Relaxed point defects in Mg2SnO4 (P4122)

Each is one defect in a periodic cell, named by the atoms that it adds and removes. Nearby atoms may have rearranged, and its site needn't be the most stable one. Unless it was free, the lattice is the bulk crystal's, which may come from another functional.

One interstitial Sn atom (Mg32O64Sn17, charge +3, atomic moments summing to 0.9 μB), loosely relaxed in r2SCAN:
113
Lattice="6.113 6.113 -8.6356 6.113 -6.113 -8.6356 -6.113 6.113 -8.6356" pbc="T T T"
Mg 4.706 6.16 -23.786
O 5.965 4.594 -23.73
O 4.531 3.207 -21.712
Mg 6.1 4.738 -21.652
O 4.519 6.06 -21.723
O 7.652 3.24 -21.589
Sn 3.076 4.674 -21.538
Mg 4.562 7.65 -20.512
O 6.148 4.612 -19.574
O 6.173 1.599 -19.457
O 9.026 1.624 -19.461
Sn 7.513 3.116 -19.518
O 2.892 4.587 -19.508
O 2.903 1.595 -19.364
O 2.889 7.662 -19.356
Mg 4.582 4.607 -18.362
O 7.63 0.254 -17.495
Mg 6.035 1.571 -17.45
Sn 9.224 1.596 -17.435
O 1.549 2.943 -17.351
O 7.66 2.989 -17.432
O 1.531 0.113 -17.313
Mg 0.001 1.455 -17.262
Sn 3.043 1.46 -17.285
O 1.528 6.18 -17.336
Sn 3.046 7.512 -17.282
O 1.543 9.008 -17.283
O 4.594 0.133 -17.194
O 10.62 0.148 -17.21
O 4.56 2.956 -17.197
O 4.584 6.192 -17.184
Mg 1.525 4.587 -16.174
Mg 1.497 10.711 -16.204
Sn 7.56 -0.193 -15.543
O 9.172 1.537 -15.256
O 6.12 1.487 -15.186
O -0.121 1.581 -15.191
O 3.202 1.594 -15.202
O -0.132 7.629 -15.177
O 3.195 7.626 -15.188
O 3.181 -1.531 -15.072
Mg 4.55 0.035 -15.129
Sn -1.45 3.1 -15.103
Sn 4.676 3.091 -15.121
Mg -1.45 6.088 -15.107
Mg 4.723 6.104 -15.117
Sn -1.43 9.153 -15.144
O -0.093 4.586 -15.036
O 3.204 4.573 -15.047
O 6.068 4.556 -15.027
Mg 1.514 1.587 -14.051
Mg 1.507 7.653 -14.057
Mg 7.66 1.774 -13.832
O 4.548 -2.891 -13.073
O 4.572 -0.061 -13.076
O 4.571 3.197 -13.052
O 4.594 6.05 -13.052
Sn 3.033 -1.385 -12.981
O 7.638 -0.071 -13.017
O -1.597 3.177 -13.033
Mg 0.001 4.718 -12.973
Sn 3.055 4.708 -12.971
O -1.583 6.061 -13.043
O 7.652 -2.915 -12.934
Mg 6.051 -1.43 -12.902
O 1.521 -0.045 -12.945
O 1.551 3.227 -12.901
Sn -3.042 4.678 -12.861
Mg 6.083 4.678 -12.876
O 1.54 6.055 -12.928
O 7.636 3.281 -12.75
Mg 4.574 1.553 -11.894
Mg -1.565 7.667 -11.907
O 2.91 -1.517 -10.92
O 6.185 -1.516 -10.89
Mg 1.393 0.034 -10.857
O 0.059 4.603 -10.895
O 2.896 4.594 -10.896
Mg 1.395 6.153 -10.897
Sn 7.518 -3.04 -10.785
Mg 7.511 0.023 -10.768
O 0.062 1.564 -10.773
O 2.908 1.565 -10.78
Sn 1.412 3.091 -10.825
O -3.185 4.56 -10.785
O 6.144 4.58 -10.77
O 6.168 -4.543 -10.73
O 6.179 1.546 -10.722
Sn 7.512 3.093 -10.697
Mg 4.566 -1.486 -9.752
Mg -1.503 4.594 -9.684
Mg 4.502 4.6 -9.684
O 1.526 0.061 -8.757
O 1.533 2.847 -8.77
Mg -0.025 1.393 -8.736
Sn 3.052 1.392 -8.731
O 4.572 -3.11 -8.56
Mg 6.097 1.395 -8.625
O 4.522 2.902 -8.562
O 4.543 0.066 -8.534
O -1.564 2.904 -8.544
Mg 1.538 -1.514 -7.578
Mg 1.48 3.157 -6.877
O 2.991 1.699 -6.579
O 0.04 1.686 -6.532
Sn -1.542 3.033 -6.488
O -0.039 4.518 -6.445
O 3.038 4.503 -6.416
O 3.148 -1.559 -6.349
Mg 1.513 1.359 -5.171
O 1.519 -0.151 -4.107
Mg -1.53 1.549 -3.286
Mg 1.384 -0.012 -2.088

O in place of one Mg atom (Mg31O65Sn16, charge +2), loosely relaxed in r2SCAN:
112
Lattice="6.113 6.113 -8.6356 6.113 -6.113 -8.6356 -6.113 6.113 -8.6356" pbc="T T T"
O 6.01 4.536 -23.676
Mg 4.608 5.997 -23.733
O 4.532 3.168 -21.668
O 4.534 6.008 -21.66
Mg 6.002 4.606 -21.601
O 7.665 3.297 -21.532
Mg 4.572 7.635 -20.503
O 6.216 4.623 -19.552
O 2.915 4.545 -19.511
O 2.923 1.55 -19.358
O 6.22 1.581 -19.368
Sn 7.556 3.093 -19.425
O 2.911 7.661 -19.355
O 9.077 1.623 -19.349
Mg 4.576 4.599 -18.364
O 7.741 2.961 -17.351
O 1.547 0.084 -17.337
O 7.696 0.105 -17.333
Sn 3.087 1.426 -17.292
Mg 6.13 1.434 -17.275
Sn 9.205 1.438 -17.276
O 1.541 2.88 -17.34
O 1.538 6.165 -17.335
Sn 3.041 7.529 -17.277
O 1.547 9.026 -17.345
O 4.604 0.074 -17.233
O 4.592 2.934 -17.219
O 4.571 6.196 -17.208
O 10.739 0.102 -17.146
Mg 1.559 4.543 -16.179
Mg 1.522 10.689 -16.198
O 3.329 1.516 -15.263
O 9.418 1.549 -15.168
O 6.083 1.558 -15.2
O -0.077 7.646 -15.178
O 3.2 7.685 -15.197
Mg 4.726 0.004 -15.139
Sn -1.507 3.149 -15.088
Sn 4.696 3.065 -15.115
Mg -1.424 6.131 -15.103
Mg 4.691 6.112 -15.12
Sn -1.451 9.133 -15.117
O 3.185 -1.554 -15.035
O 9.282 -1.581 -15.036
O 6.034 -1.54 -15.046
O -0.076 4.536 -15.038
O 3.205 4.562 -15.032
O 6.037 4.576 -15.033
O 0.162 1.257 -14.81
Mg 1.546 7.671 -14.062
O 1.261 1.232 -14.015
Mg 7.661 1.539 -14.009
O 1.288 0.117 -13.189
O 4.584 -2.945 -13.045
Sn 3.14 -1.492 -12.99
Sn 9.133 -1.454 -12.952
Mg 6.126 -1.425 -12.965
O 4.542 -0.071 -13.034
O -1.555 3.183 -13.041
O 4.564 3.205 -13.035
Sn 3.07 4.698 -12.952
O -1.543 6.032 -13.023
O 4.577 6.041 -13.035
O 7.656 -2.929 -12.876
O 7.647 -0.08 -12.886
O 7.685 3.194 -12.871
Sn -3.069 4.702 -12.926
Mg 0.006 4.727 -12.932
Mg 6.111 4.692 -12.949
O 1.56 6.085 -12.874
O 1.523 3.335 -12.804
Mg 4.551 1.558 -11.885
Mg -1.531 7.636 -11.867
O 6.18 -1.558 -10.879
O 2.889 -1.455 -10.942
O -3.198 4.552 -10.865
O 6.195 4.572 -10.859
O 6.2 -4.58 -10.76
Sn 7.547 -3.059 -10.795
Mg 7.522 -0.002 -10.789
Sn 7.528 3.041 -10.788
Sn 1.428 3.089 -10.773
O 0.076 4.607 -10.838
O 2.937 4.596 -10.849
Mg 1.437 6.131 -10.795
Mg 1.403 0.036 -10.676
O 2.886 1.546 -10.727
O 6.169 1.532 -10.728
O 0.082 1.552 -10.732
Mg 4.598 -1.509 -9.719
Mg -1.546 4.564 -9.72
Mg 4.599 4.575 -9.703
Mg 6.142 -4.711 -8.777
O 1.535 0.087 -8.683
O 1.552 2.925 -8.708
O 4.553 0.067 -8.552
Mg -0.011 1.431 -8.626
Sn 3.053 1.436 -8.637
Mg 6.114 1.404 -8.638
O -1.56 2.917 -8.568
O 4.548 2.915 -8.557
O 4.66 -3.226 -8.494
Mg 1.524 4.582 -7.565
Mg 1.51 -1.506 -7.536
O -0.072 1.539 -6.555
O 3.184 1.543 -6.555
Sn -1.411 3.049 -6.505
O 3.161 -1.523 -6.388
Mg 1.527 1.528 -5.399
O 1.536 -0.071 -4.243
Mg -1.51 1.519 -3.264
Mg 1.433 -0.012 -2.174

O in place of one Mg atom (Mg31O65Sn16, charge -2), loosely relaxed in r2SCAN:
112
Lattice="6.113 6.113 -8.6356 6.113 -6.113 -8.6356 -6.113 6.113 -8.6356" pbc="T T T"
Mg 4.768 6.127 -23.801
O 6.054 4.532 -23.65
O 4.569 3.172 -21.644
Sn 3.064 4.685 -21.563
Mg 6.111 4.687 -21.574
O 4.582 6.012 -21.638
O 7.667 3.183 -21.491
O 2.933 4.583 -19.496
O 6.178 4.571 -19.479
O 6.154 1.539 -19.357
O 8.959 1.528 -19.367
Sn 7.517 3.046 -19.399
O 2.893 1.573 -19.323
O 2.952 7.665 -19.335
Mg 4.556 4.555 -18.318
O 7.63 0.096 -17.334
Sn 9.239 1.409 -17.279
O 7.625 2.9 -17.343
O 1.737 3.065 -17.349
O 1.558 6.208 -17.32
Mg 0.003 7.522 -17.257
Sn 3.071 7.548 -17.253
O 1.567 9.021 -17.341
O 4.573 0.103 -17.167
Sn 2.989 1.435 -17.221
Mg 6.109 1.425 -17.25
O 4.585 2.911 -17.157
O 4.577 6.188 -17.172
Mg 1.548 4.6 -16.166
Mg 1.534 10.688 -16.178
O 9.313 1.542 -15.175
O -0.082 7.642 -15.17
O 3.192 7.676 -15.168
Mg 4.695 0.007 -15.105
O 6.041 1.54 -15.142
O 3.203 1.56 -15.139
Sn -1.377 3.016 -15.144
Sn 4.697 3.056 -15.099
Mg -1.423 6.087 -15.097
Mg 4.697 6.106 -15.088
Sn -1.439 9.16 -15.087
O 3.196 -1.562 -15.014
O 9.298 -1.598 -14.993
O 6.05 -1.538 -15.033
O -0.057 4.577 -15.023
O 3.2 4.56 -15.01
O 6.051 4.57 -15.025
O -0.084 1.53 -14.947
Mg 1.555 1.531 -13.987
Mg 7.679 1.533 -14.044
Mg 1.517 7.641 -14.012
O 4.549 -2.909 -13.026
O 4.569 -0.077 -13.01
O -1.538 3.196 -13.017
O 4.562 3.188 -13.011
Sn -3.026 4.647 -12.959
O -1.532 6.037 -12.998
O 4.538 6.026 -13.022
Sn 3.057 -1.436 -12.935
Mg 6.14 -1.398 -12.938
O 7.676 -0.049 -12.877
O 7.675 3.168 -12.864
Mg -0.006 4.68 -12.941
Sn 3.051 4.671 -12.934
Mg 6.123 4.711 -12.929
O 1.536 6.025 -12.868
O 7.684 -2.875 -12.843
O 1.552 -0.087 -12.847
O 1.566 3.188 -12.839
Mg -1.505 1.529 -11.898
Mg 4.596 1.529 -11.857
Mg 4.482 7.66 -11.884
Mg -1.573 7.644 -11.844
O 2.915 -1.563 -10.864
O 6.219 -1.46 -10.874
O -3.159 4.519 -10.875
O 2.923 4.541 -10.858
O 6.202 4.538 -10.855
Mg 1.423 -0.016 -10.77
Mg 7.574 0.009 -10.789
Sn 7.564 3.041 -10.794
Sn 1.434 3.055 -10.764
O 0.073 4.559 -10.838
Mg 1.397 6.115 -10.763
Sn 7.492 -3.045 -10.72
O 0.086 1.536 -10.7
O 2.929 1.548 -10.694
O 6.205 1.539 -10.707
Mg -4.632 6.044 -10.712
O 5.623 -4.06 -10.268
Mg 4.6 -1.566 -9.737
Mg -1.542 4.611 -9.677
Mg 4.591 4.554 -9.701
O 1.547 0.062 -8.685
O 1.565 2.912 -8.688
O -4.429 6.06 -8.737
O 4.578 0.065 -8.563
Mg 0.011 1.409 -8.608
Sn 3.065 1.409 -8.608
O 4.33 -3.037 -8.492
O -1.542 2.925 -8.536
O 4.565 2.888 -8.538
O 4.401 6.013 -8.497
Mg 1.573 4.611 -7.551
Mg 1.577 -1.575 -7.542
O -0.074 1.542 -6.517
O 3.181 1.539 -6.528
Sn -1.417 3.066 -6.457
O 3.212 -1.556 -6.372
Mg 1.517 1.543 -5.31
O 1.589 -0.131 -4.268
O 0.283 1.337 -2.807

O in place of one Mg atom (Mg31O65Sn16, charge -4), loosely relaxed in r2SCAN:
112
Lattice="6.113 6.113 -8.6356 6.113 -6.113 -8.6356 -6.113 6.113 -8.6356" pbc="T T T"
Mg 4.739 6.198 -23.789
O 6.034 4.575 -23.682
O 4.55 3.168 -21.676
O 4.537 5.988 -21.673
Mg 6.061 4.674 -21.578
O 7.628 3.149 -21.514
O 2.849 4.649 -19.559
O 6.101 4.512 -19.485
O 8.993 1.51 -19.372
Sn 7.467 3 -19.413
O 2.943 7.686 -19.369
O 2.891 1.546 -19.348
Mg 4.353 4.39 -18.258
O 7.439 2.76 -17.392
O 2.435 3.296 -17.444
O 1.525 6.222 -17.372
Mg 6.115 1.284 -17.272
Sn 3.106 1.393 -17.288
Sn 9.127 1.393 -17.254
O 0.002 3.556 -17.271
Sn 3.065 7.5 -17.295
O 1.573 9.032 -17.347
O 4.6 -0.019 -17.172
O 10.543 0 -17.175
O 4.793 2.761 -17.15
O 4.556 6.123 -17.201
Mg 1.44 4.53 -16.279
Sn -1.209 3.143 -15.459
O 3.237 1.51 -15.17
O 9.335 1.545 -15.194
O 3.18 7.622 -15.199
O -0.08 7.693 -15.183
Mg 4.684 -0.045 -15.101
O 6.07 1.442 -15.115
Sn 4.762 3.003 -15.129
O 6.128 4.514 -15.061
Mg 4.726 6.033 -15.129
Sn -1.451 9.196 -15.117
O -0.079 1.579 -14.972
O 3.24 4.516 -15.026
Mg -1.407 6.142 -15.043
O -0.001 4.701 -14.906
Mg 7.723 1.538 -14.053
Mg 1.572 1.505 -14.029
Mg 1.514 7.595 -14.025
O 4.512 -2.972 -13.054
Mg 6.133 -1.463 -12.982
O 4.533 -0.121 -13.042
O 4.598 3.148 -13.03
O -1.522 3.206 -13.043
Sn -2.998 4.641 -12.967
Sn 3.086 4.629 -12.975
Mg 6.164 4.674 -12.968
O 4.59 5.997 -13.036
O -1.523 6.057 -12.967
O 7.639 -2.906 -12.867
Sn 3.034 -1.485 -12.935
Sn 9.114 -1.47 -12.942
O 1.526 -0.119 -12.873
O 7.638 -0.056 -12.942
O 1.605 3.142 -12.855
O 7.678 3.171 -12.868
Mg -0.018 4.65 -12.928
O 1.583 5.991 -12.867
Mg -1.515 1.529 -11.972
Mg 4.604 1.482 -11.883
Mg -1.61 7.649 -11.854
Mg 4.544 7.62 -11.877
O 6.118 -1.409 -11.006
O 2.873 -1.596 -10.883
Mg 7.524 0.03 -10.867
O -3.159 4.524 -10.875
O 2.944 4.503 -10.886
O 6.195 4.575 -10.864
Mg 1.388 -0.08 -10.779
Sn 1.452 3.002 -10.796
Sn 7.568 3.084 -10.794
O 0.099 4.509 -10.849
Mg 1.432 6.069 -10.807
O 0.045 7.554 -10.794
O 0.082 1.498 -10.732
O 2.937 1.507 -10.708
O 6.197 1.58 -10.725
Sn 7.321 -2.966 -10.446
Mg -1.535 4.534 -9.721
Mg 4.589 4.601 -9.709
Mg 4.681 -1.583 -9.629
O 1.562 0.011 -8.707
O 1.547 2.864 -8.714
O -4.427 6.115 -8.735
O 1.517 6.095 -8.736
Mg 0.002 1.331 -8.637
Sn 3.054 1.389 -8.611
Mg 6.114 1.434 -8.636
O -1.543 2.864 -8.559
O 4.544 2.92 -8.563
O 3.686 -2.817 -8.466
O 4.591 0.108 -8.536
Mg 1.762 -1.721 -7.65
Mg 1.539 4.534 -7.553
Mg -4.586 4.601 -7.567
O -0.079 1.497 -6.542
O 3.175 1.571 -6.537
Sn -1.449 3.003 -6.477
O -2.942 4.503 -6.39
O -0.095 4.509 -6.426
O 3.163 4.523 -6.398
O 3.267 -1.463 -6.35
Mg 1.517 1.53 -5.301
O 1.579 -0.126 -4.237
O 0.083 1.58 -2.3
Mg 1.375 0.085 -2.121

O in place of one Mg atom (Mg31O65Sn16, charge +1, atomic moments summing to 0.9 μB), loosely relaxed in r2SCAN:
112
Lattice="6.113 6.113 -8.6356 6.113 -6.113 -8.6356 -6.113 6.113 -8.6356" pbc="T T T"
Mg 4.602 5.99 -23.729
O 4.522 3.156 -21.669
O 4.517 5.995 -21.651
Mg 5.992 4.601 -21.601
O 7.66 3.295 -21.533
Mg 4.576 7.63 -20.502
O 6.214 4.618 -19.552
O 2.91 4.545 -19.505
O 6.232 1.586 -19.369
Sn 7.564 3.096 -19.428
O 2.908 7.658 -19.354
O 2.927 1.553 -19.347
O 9.09 1.637 -19.344
Mg 4.582 4.595 -18.363
O 7.757 2.972 -17.356
O 1.556 0.079 -17.344
O 7.703 0.112 -17.334
Sn 3.097 1.427 -17.267
Mg 6.135 1.442 -17.275
Sn 9.212 1.444 -17.272
O 1.539 2.886 -17.338
O 1.536 6.166 -17.333
Sn 3.044 7.53 -17.274
O 1.545 9.023 -17.347
O 4.618 0.076 -17.241
O 4.609 2.948 -17.232
O 4.572 6.2 -17.214
O 10.736 0.096 -17.145
Mg 1.564 4.54 -16.17
Mg 1.512 10.695 -16.201
O 3.354 1.54 -15.267
O 9.413 1.545 -15.165
O 6.113 1.569 -15.202
O -0.081 7.638 -15.18
O 3.195 7.69 -15.198
Mg 4.728 0.034 -15.146
Sn -1.471 3.117 -15.064
Sn 4.702 3.059 -15.119
Mg -1.423 6.114 -15.107
Mg 4.693 6.108 -15.119
Sn -1.459 9.122 -15.119
O 3.178 -1.551 -15.046
O 6.029 -1.534 -15.046
O -0.07 4.538 -15.033
O 3.214 4.576 -15.039
O 6.047 4.58 -15.038
O -0.116 10.634 -15.045
O 0.074 1.251 -14.846
Mg 1.544 7.673 -14.055
O 1.207 1.192 -14.025
Mg 7.668 1.537 -14.013
O 1.266 0.056 -13.171
O 4.565 -2.929 -13.049
Sn 3.111 -1.464 -13.005
Mg 6.11 -1.422 -12.959
O 4.538 -0.068 -13.036
O -1.552 3.181 -13.025
O 4.578 3.215 -13.033
Sn 3.061 4.7 -12.953
Mg 6.108 4.693 -12.952
O -1.536 6.029 -13.021
O 4.58 6.045 -13.035
O 7.643 -2.936 -12.871
Sn 9.12 -1.461 -12.947
O 7.637 -0.083 -12.883
O 7.69 3.192 -12.87
Sn -3.059 4.695 -12.923
Mg 0.034 4.731 -12.923
O 1.572 6.111 -12.869
O 1.538 3.352 -12.804
Mg 4.545 1.567 -11.898
Mg -1.526 7.628 -11.852
O 6.177 -1.563 -10.871
O 2.887 -1.448 -10.95
O -3.192 4.548 -10.863
O 6.2 4.573 -10.856
Sn 7.549 -3.064 -10.786
Mg 7.518 -0.005 -10.789
Sn 7.53 3.044 -10.792
Sn 1.427 3.097 -10.801
O 0.078 4.62 -10.828
O 2.951 4.607 -10.839
Mg 1.448 6.134 -10.794
O 6.197 -4.581 -10.75
Mg 1.393 0.043 -10.698
O 2.889 1.543 -10.731
O 6.168 1.534 -10.732
O 0.077 1.557 -10.726
Mg 4.591 -1.52 -9.715
Mg -1.536 4.578 -9.718
Mg 4.596 4.58 -9.706
Mg 6.154 -4.722 -8.747
O 1.535 0.086 -8.689
O 1.554 2.927 -8.722
O 4.55 0.064 -8.557
Mg -0.012 1.44 -8.636
Sn 3.051 1.438 -8.646
Mg 6.11 1.403 -8.64
O -1.565 2.922 -8.57
O 4.548 2.911 -8.561
O 4.667 -3.23 -8.48
Mg 1.515 4.584 -7.577
Mg 1.525 -1.51 -7.533
O -0.075 1.545 -6.556
O 3.178 1.532 -6.561
Sn -1.418 3.056 -6.51
O 3.182 -1.543 -6.384
O 3.156 4.523 -6.398
Mg 1.524 1.523 -5.398
O 1.546 -0.076 -4.241
Mg -1.511 1.523 -3.268
Mg 1.443 -0.013 -2.163

O in place of one Mg atom (Mg31O65Sn16, charge -1, atomic moments summing to 0.9 μB), loosely relaxed in r2SCAN:
112
Lattice="6.113 6.113 -8.6356 6.113 -6.113 -8.6356 -6.113 6.113 -8.6356" pbc="T T T"
Mg 4.788 6.15 -23.804
O 6.058 4.552 -23.667
O 4.566 3.188 -21.663
O 4.584 6.034 -21.666
Sn 3.079 4.701 -21.602
Mg 6.117 4.702 -21.588
O 7.661 3.187 -21.497
O 2.981 4.618 -19.513
O 6.178 4.59 -19.493
O 6.146 1.547 -19.359
O 8.936 1.551 -19.359
Sn 1.56 3.116 -19.366
Sn 7.498 3.06 -19.408
O 2.934 1.554 -19.327
O 2.945 7.663 -19.348
Mg 4.594 4.569 -18.309
O 1.715 3.028 -17.359
O 7.621 0.092 -17.332
Mg 6.091 1.428 -17.257
Sn 9.165 1.441 -17.262
O 7.6 2.918 -17.342
O 1.559 6.195 -17.34
Mg 0.011 7.533 -17.263
Sn 3.074 7.541 -17.263
O 1.568 9.015 -17.349
O 10.514 -0.05 -17.169
O 4.583 0.089 -17.154
Sn 3.003 1.41 -17.198
O 4.569 2.912 -17.156
O 4.584 6.19 -17.172
Mg 1.55 4.593 -16.173
O 9.309 1.545 -15.181
O -0.076 7.655 -15.181
O 3.193 7.667 -15.173
Mg 4.712 -0.003 -15.088
O 6.041 1.54 -15.142
O 3.207 1.555 -15.127
Sn -1.38 3.031 -15.15
Sn 4.7 3.059 -15.096
Mg -1.419 6.103 -15.11
Mg 4.701 6.108 -15.092
Sn -1.425 9.174 -15.108
O 3.204 -1.567 -15.006
O 6.054 -1.56 -15.012
O 9.305 -1.576 -15.026
O -0.077 1.551 -14.976
O -0.062 4.587 -15.043
O 3.203 4.564 -15.013
O 6.053 4.577 -15.021
Mg 1.551 1.54 -13.986
Mg 7.671 1.527 -14.033
Mg 1.52 7.644 -14.023
O 4.548 -2.934 -13.01
O 4.585 -0.102 -12.986
O -1.546 3.207 -13.033
O 4.566 3.193 -13.01
Sn -3.035 4.662 -12.965
Mg -0.004 4.687 -12.954
O -1.535 6.042 -13.022
O 4.56 6.03 -13.005
Sn 3.053 -1.439 -12.934
Mg 6.131 -1.449 -12.923
O 1.557 -0.08 -12.853
O 7.658 -0.082 -12.869
O 7.671 3.177 -12.871
Sn 3.053 4.673 -12.941
Mg 6.131 4.704 -12.935
O 1.545 6.035 -12.873
O 7.709 -2.919 -12.831
O 1.563 3.2 -12.847
Mg -1.507 1.543 -11.903
Mg 4.588 1.529 -11.868
Mg -1.551 7.643 -11.873
Mg 4.432 7.637 -11.889
O 2.913 -1.561 -10.863
O -3.149 4.516 -10.886
O 2.921 4.557 -10.865
O 6.214 4.562 -10.859
O 6.219 -1.588 -10.833
Mg 1.424 0 -10.78
Mg 7.552 0.007 -10.791
Sn 7.567 3.045 -10.798
Sn 1.428 3.066 -10.775
O 0.071 4.57 -10.849
Mg 1.386 6.124 -10.773
O 0.083 1.545 -10.709
O 6.202 1.536 -10.72
O 2.928 1.561 -10.704
Mg -4.589 6.04 -10.728
O 5.46 -4.606 -9.969
Mg 4.573 -1.518 -9.712
Mg -1.538 4.606 -9.68
Mg 4.591 4.557 -9.728
O -4.414 6.045 -8.751
O 1.554 0.076 -8.692
O 1.56 2.923 -8.698
O 4.582 0.092 -8.569
Mg 0.012 1.417 -8.616
Sn 3.064 1.431 -8.622
O 4.57 2.911 -8.556
O 4.318 -3.04 -8.516
O -1.543 2.923 -8.538
Mg 1.551 4.602 -7.554
Mg 1.565 -1.554 -7.546
Mg -4.565 4.565 -7.546
O -0.069 1.541 -6.52
O 3.194 1.557 -6.546
Sn -1.424 3.053 -6.459
O 3.203 -1.542 -6.382
Mg 1.548 1.533 -5.365
O 1.576 -0.087 -4.226
O 0.213 1.492 -2.503

O in place of one Mg atom (Mg31O65Sn16, charge -3, atomic moments summing to 0.9 μB), loosely relaxed in r2SCAN:
112
Lattice="6.113 6.113 -8.6356 6.113 -6.113 -8.6356 -6.113 6.113 -8.6356" pbc="T T T"
Mg 4.758 6.155 -23.79
O 6.048 4.549 -23.671
O 4.568 3.164 -21.667
O 4.562 5.986 -21.658
Mg 6.096 4.672 -21.581
O 7.66 3.159 -21.499
O 6.159 4.535 -19.487
O 2.901 4.609 -19.545
O 2.9 1.535 -19.362
O 9.009 1.512 -19.363
Sn 7.523 3.022 -19.402
O 2.939 7.67 -19.366
Mg 4.484 4.479 -18.318
O 7.528 2.829 -17.358
O 2.195 3.201 -17.414
O 1.525 6.205 -17.363
O 1.566 9.017 -17.353
Sn 3.065 1.373 -17.287
Mg 6.115 1.357 -17.272
Sn 9.165 1.373 -17.257
O 0.005 3.408 -17.274
Sn 3.057 7.505 -17.288
O 4.605 0.021 -17.187
O 10.546 -0.044 -17.158
O 4.703 2.829 -17.186
O 4.563 6.149 -17.202
Mg 7.744 4.48 -16.226
Mg 1.418 4.556 -16.233
Mg 1.531 10.689 -16.197
Sn -1.308 3.081 -15.27
O 3.22 1.512 -15.182
O 9.33 1.535 -15.182
O 3.18 7.637 -15.198
O -0.084 7.667 -15.18
Mg 4.694 -0.029 -15.113
O 6.05 1.49 -15.145
Sn 4.707 3.022 -15.143
O 6.069 4.535 -15.057
Mg -1.43 6.119 -15.062
Mg 4.698 6.062 -15.124
Sn -1.443 9.18 -15.106
O 3.195 4.529 -15.032
O -0.091 1.549 -14.933
O -0.055 4.658 -14.916
Mg 7.695 1.534 -14.057
Mg 1.573 1.506 -14.018
Mg 1.515 7.615 -14.023
O 4.534 -2.957 -13.052
Mg 6.143 -1.441 -12.988
O 4.558 -0.104 -13.043
O -1.55 3.198 -13.047
O 4.568 3.159 -13.045
Sn -3.034 4.649 -12.965
Sn 3.057 4.643 -12.97
Mg 6.133 4.672 -12.964
O -1.547 6.048 -12.976
O 4.564 6.001 -13.043
O 7.665 -2.914 -12.862
Sn 3.058 -1.47 -12.937
Sn 9.15 -1.465 -12.944
O 1.552 -0.112 -12.866
O 7.664 -0.065 -12.933
O 1.581 3.155 -12.858
O 7.661 3.165 -12.877
Mg -0.027 4.672 -12.921
O 1.558 6.009 -12.867
Mg -1.511 1.524 -11.952
Mg 4.601 1.502 -11.886
Mg -1.578 7.647 -11.852
Mg 4.542 7.619 -11.892
O 6.171 -1.454 -10.994
O 2.921 -1.584 -10.876
O -3.169 4.514 -10.885
O 2.933 4.519 -10.881
O 6.181 4.55 -10.874
Mg 1.418 -0.052 -10.785
Mg 7.546 0.007 -10.847
Sn 1.446 3.024 -10.796
Sn 7.559 3.067 -10.802
O 0.084 4.526 -10.849
Mg 1.422 6.084 -10.796
O 0.067 7.603 -10.764
O 0.087 1.512 -10.731
O 2.936 1.524 -10.71
O 6.2 1.554 -10.73
Sn 7.423 -3.032 -10.636
Mg 4.7 -1.557 -9.676
Mg -1.546 4.551 -9.716
Mg 4.586 4.576 -9.711
O 1.552 0.036 -8.706
O 1.554 2.88 -8.715
O -4.43 6.069 -8.749
O 1.511 6.134 -8.722
Mg 0.001 1.363 -8.636
Sn 3.059 1.392 -8.619
Mg 6.114 1.426 -8.637
O -1.551 2.88 -8.559
O 4.55 2.904 -8.556
O 3.927 -2.915 -8.495
O 4.592 0.091 -8.545
Mg 1.548 4.551 -7.558
O -0.083 1.512 -6.542
O 3.178 1.556 -6.542
Sn -1.442 3.023 -6.479
O 3.214 -1.505 -6.364
O -2.929 4.518 -6.391
O -0.082 4.526 -6.424
O 3.171 4.514 -6.389
Mg 1.515 1.524 -5.32
O 1.554 -0.128 -4.251
O 0.093 1.549 -2.341
Mg 1.358 0.043 -2.119
